Relaxed crystal structures

Sc4As3Se (Pm-3m), relaxed in r2SCAN:
{"group": "Pm-3m", "cell": {"a": 5.466}, "sites": [["Sc", "1b", 0.5, 0.5, 0.5], ["Sc", "3d", 0.5, 0, 0], ["As", "3c", 0, 0.5, 0.5], ["Se", "1a", 0, 0, 0]]}

Sc2CSe (R-3m), relaxed in r2SCAN:
{"group": "R-3m", "cell": {"a": 3.509, "c": 18.384}, "sites": [["Sc", "6c", 0, 0, 0.2325], ["C", "3b", 0, 0, 0.5], ["Se", "3a", 0, 0, 0]]}

Sc5Sb4Se (I4/m), relaxed in r2SCAN:
{"group": "I4/m", "cell": {"a": 9.168, "c": 5.814}, "sites": [["Se", "2a", 0, 0, 0], ["Sb", "8h", 0.1992, 0.4032, 0], ["Sc", "2b", 0, 0, 0.5], ["Sc", "8h", 0.2925, 0.1, 0]]}

Sc2In2Te3Se (R-3m), relaxed in r2SCAN:
{"group": "R-3m", "cell": {"a": 8.301, "c": 23.912}, "sites": [["In", "3a", 0, 0, 0], ["In", "9e", 0.5, 0, 0], ["Sc", "3b", 0, 0, 0.5], ["Sc", "9d", 0.5, 0, 0.5], ["Se", "6c", 0, 0, 0.226], ["Te", "18h", 0.4995, 0.5005, 0.2377]]}

Tl2Sc2Te3Se (R-3m), relaxed in r2SCAN:
{"group": "R-3m", "cell": {"a": 8.362, "c": 24.246}, "sites": [["Tl", "3a", 0, 0, 0], ["Tl", "9e", 0.5, 0, 0], ["Sc", "3b", 0, 0, 0.5], ["Sc", "9d", 0.5, 0, 0.5], ["Se", "6c", 0, 0, 0.2248], ["Te", "18h", 0.4994, 0.5006, 0.2356]]}

TlSc2InTe3Se (R3m), relaxed in r2SCAN:
{"group": "R3m", "cell": {"a": 4.168, "c": 47.677}, "sites": [["Tl", "3a", 0, 0, 0], ["Se", "3a", 0, 0, 0.3819], ["Sc", "3a", 0, 0, 0.7441], ["Te", "3a", 0, 0, 0.1137], ["In", "3a", 0, 0, 0.4957], ["Te", "3a", 0, 0, 0.8784], ["Sc", "3a", 0, 0, 0.2471], ["Te", "3a", 0, 0, 0.6157]]}

Sc2SnTe3Se (R3m), relaxed in r2SCAN:
{"group": "R3m", "cell": {"a": 4.188, "c": 41.884}, "sites": [["Sn", "3a", 0, 0, 0], ["Te", "3a", 0, 0, 0.7141], ["Sc", "3a", 0, 0, 0.427], ["Se", "3a", 0, 0, 0.1204], ["Te", "3a", 0, 0, 0.2856], ["Sc", "3a", 0, 0, 0.5737], ["Te", "3a", 0, 0, 0.8713]]}

Sc2GeTe3Se (R3m), relaxed in r2SCAN:
{"group": "R3m", "cell": {"a": 4.12, "c": 40.963}, "sites": [["Ge", "3a", 0, 0, 0], ["Te", "3a", 0, 0, 0.7096], ["Sc", "3a", 0, 0, 0.4245], ["Se", "3a", 0, 0, 0.1195], ["Te", "3a", 0, 0, 0.2902], ["Sc", "3a", 0, 0, 0.5762], ["Te", "3a", 0, 0, 0.8722]]}

PbSc2Te3Se (Pnma), relaxed in r2SCAN:
{"group": "Pnma", "cell": {"a": 13.487, "b": 4.152, "c": 14.736}, "sites": [["Pb", "4c", 0.7384, 0.25, 0.673], ["Sc", "4c", 0.4176, 0.25, 0.0988], ["Sc", "4c", 0.4497, 0.25, 0.6279], ["Te", "4c", 0.2018, 0.25, 0.1612], ["Te", "4c", 0.1215, 0.25, 0.4622], ["Se", "4c", 0.5467, 0.25, 0.7864], ["Te", "4c", 0.4098, 0.25, 0.4314]]}

PbSc2Te3Se (R3m), relaxed in r2SCAN:
{"group": "R3m", "cell": {"a": 4.207, "c": 42.305}, "sites": [["Pb", "3a", 0, 0, 0], ["Te", "3a", 0, 0, 0.7161], ["Sc", "3a", 0, 0, 0.428], ["Se", "3a", 0, 0, 0.1208], ["Te", "3a", 0, 0, 0.2837], ["Sc", "3a", 0, 0, 0.5728], ["Te", "3a", 0, 0, 0.871]]}

PbSc2Te3Se (Pnma), relaxed in r2SCAN:
{"group": "Pnma", "cell": {"a": 13.984, "b": 4.174, "c": 14.225}, "sites": [["Pb", "4c", 0.135, 0.75, 0.9211], ["Sc", "4c", 0.0888, 0.25, 0.5738], ["Sc", "4c", 0.1539, 0.25, 0.2089], ["Te", "4c", 0.9616, 0.25, 0.8753], ["Te", "4c", 0.2083, 0.25, 0.7529], ["Te", "4c", 0.2672, 0.25, 0.0329], ["Se", "4c", 0.0338, 0.25, 0.3867]]}

PbSc2Te3Se (Pnma), relaxed in r2SCAN:
{"group": "Pnma", "cell": {"a": 12.971, "b": 4.121, "c": 15.42}, "sites": [["Pb", "4c", 0.7274, 0.25, 0.6713], ["Sc", "4c", 0.4081, 0.25, 0.0907], ["Sc", "4c", 0.4196, 0.25, 0.6207], ["Se", "4c", 0.2078, 0.25, 0.1567], ["Te", "4c", 0.1254, 0.25, 0.4628], ["Te", "4c", 0.5296, 0.25, 0.7854], ["Te", "4c", 0.4177, 0.25, 0.4289]]}
